Relaxed point defects in Bi2Mo3O12 (P21/c)

Each is one defect in a periodic cell, named by the atoms that it adds and removes. Nearby atoms may have rearranged, and its site needn't be the most stable one. Unless it was free, the lattice is the bulk crystal's, which may come from another functional.

N in place of one O atom (Bi16Mo24NO95, charge +3), loosely relaxed in r2SCAN:
136
Lattice="4.9268 0 -10.8833 7.7082 -11.4661 -0.0292 -7.7082 -11.4661 0.0292" pbc="T T T"
O 2.496 -17.904 -10.53
O 2.689 -9.141 -10.254
O 5.53 -20.472 -10.108
O 1.699 -14.829 -10.121
O 9.316 -14.822 -10.114
O -2.037 -11.993 -10.074
O 10.493 -9.088 -10.11
Mo 4.188 -21.579 -10.029
Bi 3.83 -15.735 -10.024
O 5.463 -12.009 -9.993
Bi 3.835 -4.195 -10.001
O 2.297 -11.74 -9.915
Mo 4.228 -10.36 -9.931
O 5.369 -9.104 -9.901
O 9.681 -11.801 -9.845
Mo -0.045 -15.484 -9.72
Mo 7.64 -15.485 -9.642
O 5.893 -3.499 -9.314
O 5.315 -17.886 -9.2
O 5.871 -14.926 -9.227
O 5.287 -6.431 -9.238
O 0.151 -13.581 -8.787
Mo 1.944 -13.01 -8.801
O 3.584 -13.901 -8.696
O 3.585 -2.352 -8.738
Mo 9.612 -12.967 -8.635
O 0.325 -16.601 -8.479
O 7.861 -13.627 -8.527
O 8 -16.65 -8.442
O -3.47 -10.885 -8.311
Bi 1.739 -18.712 -8.19
O 4.172 -10.881 -8.216
Bi -2.015 -12.951 -8.114
Bi 1.683 -7.187 -8.127
O 3.15 -16.568 -8.049
Bi 5.673 -13.025 -8.011
O 3.178 -5.115 -8.012
O 7.062 -10.892 -7.854
O -0.613 -10.892 -7.828
O 3.815 -19.634 -7.662
Mo 5.436 -18.727 -7.682
O 7.223 -7.874 -7.747
O -0.499 -7.847 -7.66
Mo 5.46 -7.251 -7.693
O 3.762 -8.096 -7.581
O 1.966 -12.311 -7.215
O 9.807 -12.081 -7.124
O 1.476 -9.17 -6.999
O 9.196 -9.202 -7.015
Mo 7.418 -9.76 -6.618
Mo -0.285 -9.748 -6.6
O 5.145 -17.502 -6.509
O 5.335 -6.043 -6.521
Bi 3.557 -21.55 -6.356
Mo 3.411 -16.001 -6.321
O 5.691 -9.083 -6.254
Mo 3.253 -4.372 -6.317
O 1.924 -3.26 -6.3
O 4.705 -14.861 -6.166
Bi 3.563 -9.86 -6.188
O -1.986 -9.098 -6.205
O 1.686 -6.226 -6.217
O 4.647 -3.345 -6.214
O 2.067 -17.812 -6.044
O 2.028 -15.045 -5.903
O -2.788 -12.155 -5.717
O 4.812 -12.148 -5.635
O 0.081 -10.774 -5.196
O 7.721 -10.825 -5.246
O 0.162 -19.653 -4.749
O -0.731 -13.903 -4.718
O 6.898 -13.8 -4.643
Bi 1.373 -13.043 -4.64
O 3.078 -8.103 -4.64
O 0.347 -8.049 -4.623
O 3.188 -5.147 -4.625
Bi 1.384 -1.457 -4.559
Mo 1.626 -18.75 -4.513
Mo 1.722 -7.009 -4.54
O 2.955 -19.882 -4.43
O -0.374 -16.908 -4.437
N 3.855 -16.663 -4.263
Mo -2.456 -13.214 -4.338
O -0.494 -5.343 -4.302
Mo 5.232 -13.129 -4.235
O 4.563 -17.602 -3.992
O -4.217 -13.718 -3.862
O -4.885 -10.943 -3.818
O 3.439 -13.647 -3.733
O 2.894 -10.694 -3.647
Mo -0.507 -15.729 -3.238
O -2.242 -15.071 -3.184
O 1.179 -14.832 -3.23
O 1.149 -3.335 -3.246
O -2.057 -12.072 -3.128
Mo -0.522 -4.162 -3.092
O 1.738 -17.833 -2.973
O 5.452 -14.948 -3.01
O 5.57 -11.962 -3.033
Bi -0.69 -10.006 -2.912
Bi 6.885 -9.938 -2.816
O 1.774 -6.269 -2.841
O 0.687 -12.094 -2.665
Bi 3.259 -4.165 -2.659
O 8.381 -12.062 -2.627
Mo -4.747 -9.966 -2.36
O 1.282 -20.52 -2.299
Bi 3.186 -15.281 -2.314
O -2.926 -9.521 -2.273
O 4.613 -6.272 -2.31
O 1.29 -9.001 -2.184
Mo 2.938 -9.891 -2.105
O 4.733 -9.312 -2.103
O -0.362 -16.577 -1.708
O -1.089 -7.936 -1.709
O -0.996 -19.426 -1.559
O -0.366 -5.072 -1.588
O -4.972 -11.058 -1.088
O -4.44 -8.076 -1.078
Mo 4.946 -7.439 -1.11
Bi 1.056 -18.693 -0.933
O -0.569 -13.85 -0.871
Mo 0.707 -12.697 -0.931
O 2.607 -11.091 -0.938
O -0.572 -10.895 -0.859
Bi 1.11 -7.072 -0.902
Mo 0.786 -1.31 -0.897
O -5.534 -13.811 -0.774
O 2.13 -13.717 -0.755
O 6.964 -10.885 -0.843
O 3.186 -8.054 -0.75
O -0.546 -2.434 -0.815
Mo -2.622 -8.01 -0.749
O 2.397 -5.067 -0.258
O 2.303 -16.461 -0.175
O -2.568 -6.459 0.009

N in place of one O atom (Bi16Mo24NO95, atomic moments summing to 0.7 μB), loosely relaxed in r2SCAN:
136
Lattice="4.9268 0 -10.8833 7.7082 -11.4661 -0.0292 -7.7082 -11.4661 0.0292" pbc="T T T"
O 2.528 -17.886 -10.642
O 2.546 -6.425 -10.648
O 10.51 -9.105 -10.171
O 5.516 -20.527 -10.063
O 1.683 -14.819 -10.1
O 9.397 -14.815 -10.137
O 5.598 -12.03 -10.052
O 2.811 -9.116 -10.138
O 5.52 -9.05 -10.061
Mo 4.174 -21.625 -9.997
Bi 3.838 -15.726 -10.003
O -2.116 -12.025 -10.016
Mo 4.188 -10.16 -10.005
Bi 3.841 -4.247 -10.009
O 2.153 -11.79 -9.881
O 9.872 -11.776 -9.919
Mo 7.671 -15.473 -9.75
Mo -0.039 -15.469 -9.712
O 5.905 -14.96 -9.282
O 5.903 -3.473 -9.277
O 5.347 -17.907 -9.207
O 5.339 -6.378 -9.191
O 3.605 -13.862 -8.708
O 7.867 -13.584 -8.709
Mo 1.942 -12.981 -8.691
Mo 9.644 -12.981 -8.743
O 3.605 -2.388 -8.712
O 0.167 -13.578 -8.65
O 0.321 -16.614 -8.493
O 8.041 -16.619 -8.534
O 4.23 -10.85 -8.283
Bi 1.723 -7.231 -8.254
Bi 1.719 -18.711 -8.244
O -3.489 -10.831 -8.24
Bi -2.035 -12.984 -8.063
Bi 5.688 -12.988 -8.095
O 3.179 -16.593 -8.047
O 3.171 -5.107 -8.047
O 7.051 -10.888 -7.829
O -0.673 -10.839 -7.784
O 7.214 -7.852 -7.699
O -0.44 -7.84 -7.656
Mo 5.462 -7.219 -7.661
O 3.773 -19.573 -7.628
Mo 5.468 -18.724 -7.645
O 3.82 -8.116 -7.633
O 9.733 -12.162 -7.208
O 2.051 -12.137 -7.164
O 1.555 -9.2 -7.077
O 9.176 -9.203 -7.093
Mo -0.184 -9.73 -6.573
Mo 7.428 -9.739 -6.616
O 5.272 -17.533 -6.454
O 5.257 -6.033 -6.462
Bi 3.515 -21.435 -6.289
O 1.788 -17.756 -6.278
Mo 3.208 -15.892 -6.327
O 1.876 -14.783 -6.284
Bi 3.599 -9.974 -6.32
O 1.798 -6.288 -6.283
Mo 3.213 -4.426 -6.319
O 1.876 -3.325 -6.259
O 4.589 -14.853 -6.194
N -2.014 -9.067 -6.23
O 5.721 -9.074 -6.2
O 4.587 -3.376 -6.183
O -2.864 -12.16 -5.653
O 4.863 -12.162 -5.694
O 0.15 -10.776 -5.185
O 7.797 -10.769 -5.228
O 0.319 -8.099 -4.764
O 0.347 -19.549 -4.692
O -0.782 -13.845 -4.659
O 6.929 -13.848 -4.693
O 3.06 -19.62 -4.621
Mo 1.724 -18.505 -4.565
O 3.145 -16.64 -4.615
Bi 1.375 -12.954 -4.565
O 3.035 -8.153 -4.613
Mo 1.703 -7.047 -4.58
O 3.144 -5.186 -4.608
Bi 1.369 -1.491 -4.563
O -0.323 -16.878 -4.433
O -0.327 -5.418 -4.439
Mo -2.502 -13.19 -4.268
Mo 5.21 -13.191 -4.3
O -4.266 -13.721 -3.802
O 3.448 -13.72 -3.841
O -4.824 -10.8 -3.69
O 2.887 -10.805 -3.73
O 1.141 -14.814 -3.265
O 1.139 -3.349 -3.268
Mo -0.523 -15.692 -3.238
O -2.292 -15.077 -3.195
O 5.419 -15.076 -3.229
Mo -0.523 -4.227 -3.245
O -2.136 -12.041 -3.051
O 5.573 -12.041 -3.085
O 1.734 -6.364 -2.861
O 1.767 -17.817 -2.847
Bi -0.755 -9.965 -2.787
Bi 6.956 -9.95 -2.818
Bi 3.225 -15.69 -2.654
Bi 3.228 -4.218 -2.657
O 0.712 -12.084 -2.603
O 8.416 -12.081 -2.631
O -3.1 -6.312 -2.373
O 4.603 -6.31 -2.397
O 4.763 -9.337 -2.252
O 1.332 -20.546 -2.174
Mo -4.715 -9.955 -2.162
Mo 2.996 -9.956 -2.206
O -2.944 -9.342 -2.214
O 1.328 -9.081 -2.192
O -0.402 -16.538 -1.713
O -0.406 -5.069 -1.718
O -0.974 -19.449 -1.601
O -0.971 -7.99 -1.611
Mo -2.736 -7.458 -1.153
Mo 4.968 -7.456 -1.177
O -4.918 -11.142 -0.968
O 2.797 -11.139 -1.008
Bi 1.095 -18.689 -0.864
Mo 0.743 -12.779 -0.883
O 7.028 -10.909 -0.862
Bi 1.097 -7.227 -0.887
Mo 0.739 -1.305 -0.879
O -0.585 -13.892 -0.841
O -0.673 -10.914 -0.835
O -4.452 -8.113 -0.751
O 3.247 -8.114 -0.79
O -0.589 -2.42 -0.839
O -5.588 -13.81 -0.718
O 2.125 -13.818 -0.747
O 2.399 -16.503 -0.261
O 2.391 -5.034 -0.249

N in place of one O atom (Bi16Mo24NO95, charge +2, atomic moments summing to 0.7 μB), loosely relaxed in r2SCAN:
136
Lattice="4.9268 0 -10.8833 7.7082 -11.4661 -0.0292 -7.7082 -11.4661 0.0292" pbc="T T T"
O 2.557 -17.879 -10.683
O 2.516 -6.463 -10.622
Bi 3.877 -15.892 -10.167
O 5.48 -20.463 -10.103
O 9.386 -14.808 -10.082
O 10.461 -9.083 -10.057
Mo 4.163 -21.602 -10.014
O 1.767 -14.926 -10.045
O -2.065 -12.001 -10.045
O 5.627 -12.04 -10.032
Mo 4.192 -10.215 -9.953
O 2.748 -9.276 -10.028
O 5.45 -9.022 -10.005
Bi 3.873 -4.264 -9.983
O 9.902 -11.778 -9.908
O 2.587 -12.17 -9.782
Mo -0.007 -15.513 -9.738
Mo 7.664 -15.466 -9.722
O 5.311 -17.863 -9.414
O 5.899 -14.912 -9.327
O 5.319 -6.367 -9.272
O 5.945 -3.472 -9.317
O 0.215 -13.582 -8.709
O 7.883 -13.577 -8.661
Mo 9.686 -12.974 -8.722
O 3.636 -2.38 -8.704
O 0.295 -16.684 -8.532
O 7.988 -16.646 -8.531
Mo 2.011 -13.176 -8.537
Bi 1.784 -18.9 -8.42
O -3.438 -10.839 -8.279
O 3.074 -16.863 -8.241
O 4.31 -10.879 -8.207
Bi 1.754 -7.247 -8.238
O 3.496 -14.342 -8.075
Bi -1.992 -12.974 -8.088
Bi 5.829 -12.904 -8.074
O 3.185 -5.145 -8.014
O -0.487 -7.928 -7.868
Mo 5.512 -18.707 -7.85
O 7.113 -10.959 -7.821
O -0.604 -10.913 -7.797
O 7.233 -7.958 -7.837
Mo 5.508 -7.26 -7.765
O 3.84 -19.565 -7.648
O 3.824 -8.107 -7.602
O 9.797 -12.134 -7.201
O 2.042 -12.189 -7.109
O 9.237 -9.222 -7.059
O 1.505 -9.196 -7.01
O 5.475 -17.464 -6.721
Mo 2.882 -15.866 -6.743
Mo -0.254 -9.756 -6.587
Mo 7.457 -9.767 -6.61
O 5.449 -6.093 -6.555
O 1.51 -14.905 -6.455
Bi 3.633 -21.438 -6.316
Bi 3.593 -9.942 -6.303
O 1.718 -6.277 -6.259
Mo 3.188 -4.401 -6.318
O 1.847 -3.299 -6.276
O 1.873 -17.615 -6.178
O -1.94 -9.054 -6.222
O 5.762 -9.125 -6.227
O 4.576 -3.375 -6.192
O -2.835 -12.146 -5.666
O 4.368 -15.161 -5.6
O 4.825 -12.277 -5.622
O 0.072 -10.789 -5.186
O 7.791 -10.796 -5.222
N 3.743 -16.116 -4.948
O 0.24 -19.6 -4.796
O 3.023 -19.65 -4.666
O 0.332 -8.069 -4.691
Mo 1.648 -18.592 -4.626
O -0.81 -13.832 -4.6
O 3.07 -8.158 -4.605
Mo 1.729 -7.053 -4.574
O 3.169 -5.185 -4.635
O 6.837 -13.835 -4.518
Bi 1.32 -12.872 -4.512
Bi 1.328 -1.515 -4.548
O -0.488 -16.879 -4.409
Mo -2.536 -13.16 -4.25
O -0.682 -5.313 -4.248
Mo 5.161 -13.115 -4.112
O -4.304 -13.704 -3.824
O 3.381 -13.602 -3.661
O -4.825 -10.805 -3.723
O 2.816 -10.789 -3.744
O 1.12 -14.848 -3.338
O 1.101 -3.376 -3.259
Mo -0.576 -15.669 -3.239
O -2.321 -15.03 -3.137
O 1.794 -17.73 -3.05
O -2.191 -12.002 -3.04
O 5.521 -11.865 -2.997
Mo -0.611 -4.152 -3.04
O 5.373 -14.89 -2.868
O 1.7 -6.3 -2.883
Bi -0.778 -9.917 -2.772
Bi 6.94 -9.923 -2.839
Bi 3.173 -4.209 -2.664
O 0.661 -12.068 -2.608
O 8.427 -12.052 -2.62
Bi 3.15 -15.538 -2.503
O 4.61 -6.28 -2.457
O 4.579 -17.689 -2.385
O 1.342 -20.477 -2.283
O 4.736 -9.283 -2.294
Mo -4.724 -9.934 -2.214
Mo 2.965 -9.923 -2.229
O -2.966 -9.297 -2.247
O 1.32 -9.04 -2.194
O -0.402 -16.512 -1.678
O -0.983 -19.444 -1.607
O -1.005 -7.969 -1.589
O -0.379 -5.072 -1.544
Mo 4.943 -7.435 -1.251
Mo -2.777 -7.413 -1.177
O -4.943 -11.09 -0.989
O 2.767 -11.098 -1.022
Bi 1.092 -18.679 -0.907
O 2.139 -13.79 -0.856
Mo 0.733 -12.754 -0.885
O 6.99 -10.859 -0.851
Bi 1.042 -7.166 -0.897
Mo 0.82 -1.3 -0.885
O -0.573 -13.881 -0.836
O -5.503 -13.804 -0.765
O -0.622 -10.906 -0.823
O -4.479 -8.087 -0.777
O 3.254 -8.064 -0.798
O -0.504 -2.424 -0.845
O 2.421 -16.46 -0.286
O 2.43 -5.046 -0.294

N in place of one O atom (Bi32Mo48NO191, charge -1), loosely relaxed in r2SCAN:
272
Lattice="2.7815 11.4661 10.8541 -2.7815 11.4661 -10.8541 -12.635 0 10.9124" pbc="T T T"
O -3.486 12.086 -8.266
O -5.653 10.795 -7.132
Bi -4.149 12.983 -6.298
O -3.118 8.077 -6.17
O -1.976 13.845 -6.212
O -2.851 10.768 -5.67
O -7.62 12.175 -5.155
O -4.627 14.78 -4.641
Bi -6.339 9.993 -4.54
Mo -2.501 9.746 -4.276
O -4.267 9.216 -3.817
O -4.828 12.134 -3.704
O -2.294 7.864 -3.201
O -6.569 8.13 -3.242
O -2.139 10.898 -3.06
O -9.847 10.903 -3.033
Bi -8.453 13.007 -2.777
Bi -0.751 12.974 -2.794
Bi -4.483 7.254 -2.629
O -6.998 10.855 -2.582
O -3.102 5.162 -2.382
O -3.076 16.609 -2.373
Mo -4.714 12.973 -2.173
O -2.943 13.589 -2.223
O -6.375 13.844 -2.144
O -0.973 3.482 -1.625
O -0.964 14.934 -1.605
O -8.686 14.957 -1.587
Mo -2.734 4.011 -1.167
Mo -2.73 15.466 -1.147
O -12.622 11.788 -0.961
O -4.909 11.782 -0.981
Mo -6.969 10.162 -0.862
Bi -6.606 15.738 -0.88
O -0.585 9.04 -0.848
O -8.298 9.05 -0.817
O -8.376 12.033 -0.816
O -0.672 12.017 -0.838
O -4.45 14.82 -0.76
O -0.588 20.511 -0.846
O -5.586 9.122 -0.731
O -5.326 6.432 -0.239
O -5.333 17.879 -0.198
O -2.381 5.04 0.223
O -2.379 16.502 0.243
O -2.114 2.347 0.73
O -2.121 13.801 0.747
O -10.959 8.106 0.802
O -3.25 8.098 0.788
O -9.832 13.814 0.775
O -3.249 19.573 0.782
Mo -0.738 1.304 0.868
Bi -8.803 7.213 0.907
Bi -1.105 7.17 0.944
O -14.739 10.902 0.88
O -7.036 10.907 0.856
Mo -8.45 12.771 0.903
Mo -0.736 12.764 0.879
O -7.122 13.879 0.873
Bi -1.104 18.682 0.869
O -10.503 11.137 1.027
O -2.774 11.109 1.015
Mo -4.971 7.458 1.159
Mo -4.97 18.917 1.176
O -6.737 7.989 1.626
O -7.307 5.064 1.723
O 0.423 5.06 1.655
O -7.302 16.534 1.74
O 0.411 16.527 1.701
O -9.039 9.072 2.2
O -1.331 9.056 2.209
O -4.762 9.341 2.241
Mo -10.701 9.95 2.222
Mo -2.989 9.946 2.23
O -1.326 20.54 2.168
O -4.759 20.809 2.245
Mo -2.99 21.42 2.196
O -12.469 9.331 2.267
O -4.621 6.298 2.366
O -4.599 17.771 2.396
Bi -3.205 4.244 2.637
O -8.417 12.072 2.625
O -0.702 12.078 2.6
Bi -3.223 15.682 2.644
Bi -10.918 15.672 2.668
Bi -14.662 9.947 2.839
Bi -6.951 9.949 2.814
O -1.755 17.813 2.831
O -9.464 6.347 2.863
O -1.762 6.285 2.854
O -9.459 17.816 2.865
O -13.267 12.018 3.099
O -5.567 12.033 3.075
O -5.426 3.594 3.202
Mo 0.558 4.216 3.188
O -13.105 15.028 3.188
O -5.413 15.07 3.216
Mo 0.527 15.682 3.227
O -1.124 3.363 3.264
Mo -7.181 4.219 3.252
O -8.838 14.801 3.287
O -1.134 14.806 3.252
Mo -7.181 15.686 3.261
O -10.585 10.795 3.748
O -2.874 10.839 3.729
O -3.437 2.251 3.829
O -3.439 13.722 3.833
O -11.137 13.709 3.858
Mo -5.195 1.736 4.302
Mo -12.902 13.176 4.309
Mo -5.203 13.187 4.29
O -7.377 5.405 4.449
O 0.464 5.409 4.373
O 0.328 16.867 4.424
O -7.382 16.869 4.46
O -10.844 5.175 4.629
O -3.259 5.161 4.562
Mo -9.427 7.038 4.586
Mo -1.746 7.1 4.591
O -10.757 8.15 4.63
O -3.097 8.254 4.595
Bi -9.069 12.943 4.584
Bi -1.364 12.945 4.556
O -10.842 16.635 4.627
O -3.135 16.642 4.6
Mo -9.425 18.506 4.583
Mo -1.72 18.506 4.552
O -3.048 19.619 4.598
O -6.923 2.382 4.696
O -8.045 8.077 4.718
O -0.336 8.144 4.73
O -6.921 13.84 4.686
O 0.787 13.841 4.654
O -8.043 19.545 4.72
O -7.792 10.772 5.217
O -0.068 10.803 5.171
O -12.554 12.156 5.71
O -4.855 12.167 5.685
O -4.574 3.417 6.2
N -1.86 6.285 6.204
O -13.42 9.092 6.24
O -5.733 9.088 6.216
O -12.292 14.85 6.209
O -4.587 14.857 6.184
O -5.707 20.565 6.213
O -9.582 3.315 6.3
Mo -10.913 4.426 6.344
Mo -3.161 4.453 6.288
O -9.493 6.291 6.301
Bi -3.558 9.93 6.284
Bi -11.27 9.984 6.35
O -9.581 14.778 6.298
O -1.874 14.782 6.273
Mo -10.912 15.889 6.343
Mo -3.204 15.894 6.316
O -9.495 17.756 6.299
O -1.786 17.759 6.268
O -5.25 17.533 6.443
O -12.961 6.062 6.47
O -5.299 6.086 6.493
Mo 0.278 9.741 6.544
O -12.935 17.524 6.463
Mo -7.437 9.75 6.614
Mo -7.428 21.218 6.609
O -1.479 9.243 7.043
O -9.201 9.212 7.069
O -9.189 20.683 7.069
O -9.758 12.13 7.176
O -2.042 12.143 7.152
O 0.504 7.86 7.621
O -11.503 8.126 7.645
O -3.811 8.143 7.649
Mo -5.448 18.718 7.64
O -11.491 19.598 7.638
Mo -13.161 7.242 7.671
Mo -5.462 7.258 7.699
O -7.225 7.891 7.737
Mo -13.151 18.713 7.654
O -7.215 19.335 7.682
O -7.074 10.907 7.826
O 0.657 10.884 7.767
O -3.169 16.586 8.036
O -10.878 5.117 8.063
O -3.16 5.098 8.052
Bi -5.673 12.97 8.086
Bi 2.022 12.969 8.05
O -10.873 16.58 8.066
Bi -1.679 7.211 8.154
Bi -9.416 7.256 8.261
O -11.926 10.85 8.306
O -4.22 10.856 8.289
Bi -9.41 18.722 8.251
O -8.033 5.171 8.522
O -8.026 16.631 8.518
O -0.161 13.592 8.63
Mo -9.642 1.512 8.7
O -7.877 2.137 8.655
O -11.304 2.387 8.722
Mo -9.637 12.975 8.703
Mo -1.932 12.978 8.678
O -7.872 13.597 8.657
O -11.3 13.854 8.727
O -3.597 13.856 8.701
O -13.042 6.39 9.189
O -5.33 6.389 9.218
O -13.04 17.871 9.182
O -5.333 17.872 9.165
O -5.9 14.95 9.269
Mo -7.669 4.014 9.732
Mo -7.662 15.477 9.729
O -9.834 11.788 9.897
O -2.129 11.788 9.871
Bi -11.538 4.245 10.023
Mo -11.896 10.148 10.03
Mo -4.19 10.159 10
O 2.107 12.015 10.007
Bi -11.532 15.712 10.023
Bi -3.827 15.715 9.995
Mo -11.891 21.62 10.019
O -9.386 3.354 10.126
O -5.524 9.044 10.052
O -5.614 12.028 10.05
O -9.381 14.819 10.126
O -1.673 14.825 10.089
O -10.51 9.109 10.159
O -2.813 9.125 10.163
O -10.51 20.58 10.151
O -10.244 6.423 10.658
O -10.246 17.891 10.654
O -7.318 5.037 11.128
O -7.312 16.503 11.125
O -7.052 13.815 11.632
O -12.04 2.414 11.728
O -8.175 8.109 11.658
O -11.969 10.89 11.748
O -4.258 10.919 11.718
O -12.042 13.877 11.744
O -4.338 13.887 11.708
Bi -6.017 7.225 11.755
Mo -5.67 12.775 11.762
O -7.72 11.139 11.886
O -0.011 11.142 11.856
Mo -9.891 7.447 12.054
Mo -9.897 18.917 12.05
O -11.652 7.967 12.531
O -3.952 7.98 12.499
O -11.659 19.445 12.51
O -6.254 9.078 13.059
O -9.682 9.328 13.128
Mo -7.917 9.952 13.081
O -9.522 6.29 13.262
O -9.533 17.765 13.264
O -5.633 12.083 13.484
Bi -8.144 15.677 13.528
Bi -11.885 9.922 13.717
Bi -4.164 9.956 13.666
O -2.781 12.044 13.948
O -10.49 12.033 13.96
O -6.063 14.804 14.138
O -10.34 15.064 14.096
O -7.803 10.799 14.606
O -8.365 13.718 14.713
Mo -10.129 13.185 15.172
Bi -6.284 12.955 15.441
O -7.974 8.152 15.483
O -5.003 10.777 16.068
O -9.771 12.161 16.568
O -10.623 9.094 17.072
O -9.514 14.855 17.064
Bi -8.49 9.983 17.187
O -6.974 12.135 18.028
O -9.143 10.849 19.153

V in place of one Bi atom (Bi15Mo24O96V, charge +2), loosely relaxed in r2SCAN:
136
Lattice="4.9268 0 -10.8833 7.7082 -11.4661 -0.0292 -7.7082 -11.4661 0.0292" pbc="T T T"
O 2.606 -6.424 -10.658
O 2.555 -17.898 -10.525
Mo 7.725 -15.113 -10.349
O 9.52 -14.69 -10.232
O 1.725 -14.845 -10.077
O 5.489 -11.99 -10.062
O 2.792 -9.139 -10.099
O 10.491 -9.103 -10.094
Mo 4.133 -21.653 -9.964
O 5.497 -20.554 -10.034
Bi 3.824 -15.788 -9.977
O -2.137 -12.062 -10.006
Mo 4.189 -10.159 -9.979
O 5.503 -9.027 -10.004
Bi 3.866 -4.333 -10.006
O 2.266 -11.822 -9.919
O 9.966 -11.76 -9.893
O 7.801 -16.737 -9.842
Mo -0.025 -15.493 -9.682
O 5.989 -14.875 -9.586
O 5.323 -6.387 -9.168
O 5.927 -3.51 -9.25
O 5.262 -17.843 -9.008
O 7.921 -13.646 -8.864
O 3.659 -13.907 -8.697
O 0.193 -13.586 -8.711
Mo 1.99 -13.022 -8.749
Mo 9.714 -12.981 -8.736
O 3.628 -2.403 -8.654
O 0.344 -16.628 -8.453
O 4.229 -10.838 -8.264
Bi 1.752 -7.276 -8.262
Bi 5.751 -13.021 -8.194
O -3.484 -10.874 -8.211
Bi 1.712 -18.724 -8.123
Bi -1.991 -13.003 -8.058
O 3.076 -5.136 -8.053
O 3.154 -16.524 -7.971
O 7.08 -10.925 -7.872
O -0.668 -10.84 -7.831
O 7.235 -7.865 -7.68
Mo 5.466 -7.257 -7.653
O 3.758 -8.096 -7.618
O -0.524 -7.787 -7.552
O 3.777 -19.637 -7.541
Mo 5.4 -18.702 -7.499
O 2.045 -12.218 -7.198
O 9.7 -12.187 -7.187
O 1.474 -9.201 -7.102
O 9.186 -9.245 -7.012
Mo 7.413 -9.801 -6.616
Mo -0.285 -9.717 -6.607
O 5.285 -6.078 -6.457
Bi 3.556 -21.497 -6.266
O 5.076 -17.537 -6.284
Bi 3.556 -9.973 -6.332
O 5.68 -9.119 -6.292
O 1.724 -6.294 -6.269
Mo 3.169 -4.444 -6.318
Mo 3.189 -15.964 -6.235
O 4.563 -3.431 -6.2
O 1.841 -3.336 -6.226
O 1.945 -17.756 -6.083
O 1.858 -14.879 -6.139
O -2.003 -9.109 -6.13
O 4.526 -14.895 -5.992
O 4.826 -12.195 -5.691
O -2.815 -12.232 -5.608
O 7.7 -10.864 -5.248
O 0.126 -10.79 -5.245
O 0.201 -19.68 -4.705
O 0.347 -8.085 -4.68
O 6.85 -13.876 -4.577
Bi 1.306 -12.847 -4.641
O 3.078 -8.153 -4.619
Mo 1.742 -7.054 -4.564
O 3.148 -5.22 -4.615
O 2.951 -19.781 -4.484
Mo 1.602 -18.678 -4.454
O -0.708 -13.849 -4.542
Bi 1.385 -1.532 -4.484
O -0.211 -16.855 -4.352
Mo 5.196 -13.147 -4.266
O -0.589 -5.374 -4.323
O 3.164 -16.464 -4.239
Mo -2.508 -13.235 -4.193
O -4.277 -13.773 -3.771
O 3.366 -13.584 -3.697
O -4.867 -10.901 -3.681
O 2.908 -10.788 -3.736
Mo -0.437 -15.631 -3.201
O -2.248 -15.125 -3.193
O 1.332 -14.782 -3.239
O 1.047 -3.42 -3.229
O 5.17 -15 -3.099
O 5.555 -11.972 -3.081
Mo -0.679 -4.192 -3.137
V 3.19 -15.27 -3.011
O -2.174 -12.072 -2.998
O 1.726 -6.32 -2.851
O 1.592 -18.067 -2.798
Bi -0.743 -9.857 -2.844
Bi 6.948 -9.938 -2.771
O 0.683 -11.986 -2.687
O 8.402 -12.102 -2.585
Bi 3.183 -4.295 -2.636
O -3.033 -6.437 -2.414
O 4.634 -6.295 -2.288
Mo -4.679 -10.019 -2.171
Mo 3.012 -9.931 -2.218
O -2.932 -9.371 -2.249
O 4.773 -9.301 -2.215
O 1.37 -9.028 -2.219
O 1.322 -20.658 -2.047
O -0.285 -16.418 -1.659
O -0.927 -8.031 -1.578
O -0.517 -5.068 -1.641
O -0.953 -19.46 -1.506
O 3.021 -15.804 -1.387
Mo -2.722 -7.487 -1.15
Mo 4.979 -7.458 -1.079
O -0.613 -13.813 -0.993
Mo 0.621 -12.628 -0.967
O -4.772 -11.195 -0.969
O 2.77 -11.088 -1.004
O -0.601 -10.857 -0.88
Bi 1.102 -7.238 -0.862
O -0.629 -2.471 -0.853
Mo 0.701 -1.358 -0.855
Bi 1.127 -18.864 -0.751
O 6.98 -10.924 -0.821
O -5.619 -13.849 -0.705
O 2.086 -13.611 -0.732
O -4.433 -8.161 -0.729
O 3.264 -8.097 -0.717
O 2.421 -5.05 -0.228
